Relaxed crystal structures

Se2O5 (P21/c), relaxed in HSE06+D3:
{"group": "P2_1/c", "cell": {"a": 4.524, "b": 6.909, "c": 13.605, "beta": 92.34}, "sites": [["Se", "4e", 0, 0.2108, 0.1296], ["Se", "4e", 0.1516, 0.2429, 0.8611], ["O", "4e", 0.2085, 0.6028, 0.8764], ["O", "4e", 0.2034, 0.1652, 0.0392], ["O", "4e", 0.1981, 0.7531, 0.64], ["O", "4e", 0.2281, 0.5224, 0.3465], ["O", "4e", 0.2395, 0.2184, 0.2294]]}

SeO2 (P42/mbc), relaxed in HSE06+D3:
{"group": "P4_2/mbc", "cell": {"a": 8.286, "c": 5.028}, "sites": [["Se", "8h", 0.1334, 0.2102, 0], ["O", "8g", 0.363, 0.863, 0.25], ["O", "8h", 0.441, 0.3252, 0]]}

TeSeO4 (P42/m), relaxed in HSE06+D3:
{"group": "P4_2/m", "cell": {"a": 8.359, "c": 5.128}, "sites": [["Se", "4j", 0.1293, 0.2098, 0], ["Te", "4j", 0.6535, 0.3128, 0], ["O", "8k", 0.1391, 0.3556, 0.2461], ["O", "4j", 0.9371, 0.1758, 0], ["O", "4j", 0.4354, 0.336, 0]]}

TeSeO4 (Pbam), relaxed in HSE06+D3:
{"group": "Pbam", "cell": {"a": 8.499, "b": 8.027, "c": 5.175}, "sites": [["Se", "4g", 0.1281, 0.2141, 0], ["Te", "4h", 0.3102, 0.3457, 0.5], ["O", "8i", 0.1428, 0.3657, 0.2428], ["O", "4g", 0.9367, 0.185, 0], ["O", "4h", 0.341, 0.5705, 0.5]]}

TeSeO4 (P42/n), relaxed in HSE06+D3:
{"group": "P4_2/n", "origin": 2, "cell": {"a": 11.77, "c": 5.2}, "sites": [["Te", "8g", 0.0775, 0.2391, 0.0619], ["Se", "8g", 0.0785, 0.7931, 0.4411], ["O", "8g", 0.0043, 0.1392, 0.7866], ["O", "8g", 0.0074, 0.8568, 0.7053], ["O", "8g", 0.1278, 0.6929, 0.9403], ["O", "8g", 0.1356, 0.3012, 0.4343]]}

As2Se2O7 (Imm2), relaxed in HSE06+D3:
{"group": "Imm2", "cell": {"a": 17.245, "b": 5.151, "c": 4.111}, "sites": [["As", "4c", 0.0907, 0, 0.305], ["Se", "4c", 0.311, 0, 0.9108], ["O", "2a", 0, 0, 0.5127], ["O", "8e", 0.1271, 0.2559, 0.5638], ["O", "4c", 0.2448, 0, 0.1909]]}

Sb2O(SeO3)2 (Imm2), relaxed in HSE06+D3:
{"group": "Imm2", "cell": {"a": 17.641, "b": 5.425, "c": 4.229}, "sites": [["Sb", "4c", 0.099, 0, 0.268], ["Se", "4c", 0.3073, 0, 0.9492], ["O", "2a", 0, 0, 0.4768], ["O", "8e", 0.1313, 0.266, 0.5685], ["O", "4c", 0.2468, 0, 0.2419]]}

Si(SeO3)2 (P42/m), relaxed in HSE06+D3:
{"group": "P4_2/m", "cell": {"a": 5.986, "c": 8.691}, "sites": [["Si", "2e", 0, 0, 0.25], ["Se", "4j", 0.2739, 0.2824, 0], ["O", "8k", 0.207, 0.0958, 0.1502], ["O", "4j", 0.5389, 0.267, 0]]}
